Relaxed crystal structures

LaFe2P2 (I4/mmm), no spin, relaxed in r2SCAN:
{"group": "I4/mmm", "cell": {"a": 3.79, "c": 11.01}, "sites": [["La", "2a", 0, 0, 0], ["Fe", "4d", 0, 0.5, 0.25], ["P", "4e", 0, 0, 0.3477]]}

Zr2FeP2 (P63/mmc), relaxed in r2SCAN:
{"group": "P6_3/mmc", "cell": {"a": 3.88, "c": 12.444}, "sites": [["Zr", "4f", "1/3", "2/3", 0.1146], ["Fe", "2b", 0, 0, 0.25], ["P", "2a", 0, 0, 0], ["P", "2d", "1/3", "2/3", 0.75]]}

Eu2FeP2 (Ibam), relaxed in r2SCAN:
{"group": "Ibam", "cell": {"a": 6.343, "b": 12.156, "c": 5.875}, "sites": [["Eu", "8j", 0.1903, 0.3589, 0], ["Fe", "4a", 0, 0, 0.25], ["P", "8j", 0.2127, 0.1102, 0]]}

Sr2FeP2 (Ibam), relaxed in r2SCAN:
{"group": "Ibam", "cell": {"a": 6.545, "b": 12.517, "c": 6.001}, "sites": [["Sr", "8j", 0.1859, 0.3569, 0], ["Fe", "4a", 0, 0, 0.25], ["P", "8j", 0.2046, 0.1074, 0]]}

Ba2FeP2 (Ibam), relaxed in r2SCAN:
{"group": "Ibam", "cell": {"a": 6.863, "b": 13.208, "c": 6.17}, "sites": [["Ba", "8j", 0.1859, 0.3577, 0], ["Fe", "4a", 0, 0, 0.25], ["P", "8j", 0.192, 0.1015, 0]]}

Ca2FeP2 (Ibam), relaxed in r2SCAN:
{"group": "Ibam", "cell": {"a": 6.288, "b": 11.905, "c": 5.737}, "sites": [["Ca", "8j", 0.1842, 0.3564, 0], ["Fe", "4a", 0, 0, 0.25], ["P", "8j", 0.2168, 0.1116, 0]]}

Yb2FeP2 (Ibam), relaxed in r2SCAN:
{"group": "Ibam", "cell": {"a": 6.099, "b": 11.647, "c": 5.63}, "sites": [["Yb", "8j", 0.1916, 0.3577, 0], ["Fe", "4a", 0, 0, 0.25], ["P", "8j", 0.225, 0.114, 0]]}

Yb2FeP2 (P63/mmc), relaxed in r2SCAN:
{"group": "P6_3/mmc", "cell": {"a": 4.051, "c": 13.645}, "sites": [["Yb", "4f", "1/3", "2/3", 0.1099], ["Fe", "2b", 0, 0, 0.25], ["P", "2a", 0, 0, 0], ["P", "2d", "1/3", "2/3", 0.75]]}

Yb2FeP2 (Cmc21), relaxed in r2SCAN:
{"group": "Cmc2_1", "cell": {"a": 3.919, "b": 14.822, "c": 6.908}, "sites": [["Yb", "4a", 0, 0.2938, 0.58], ["Yb", "4a", 0, 0.4668, 0.2424], ["Fe", "4a", 0, 0.0953, 0.39], ["P", "4a", 0, 0.0624, 0.0372], ["P", "4a", 0, 0.3335, -0.0294]]}

Ca2FeP2 (Ibam), relaxed in PBE:
{"group": "Ibam", "cell": {"a": 6.274, "b": 11.892, "c": 5.705}, "sites": [["Ca", "8j", 0.1866, 0.3565, 0], ["Fe", "4a", 0, 0, 0.25], ["P", "8j", 0.2135, 0.1091, 0]]}
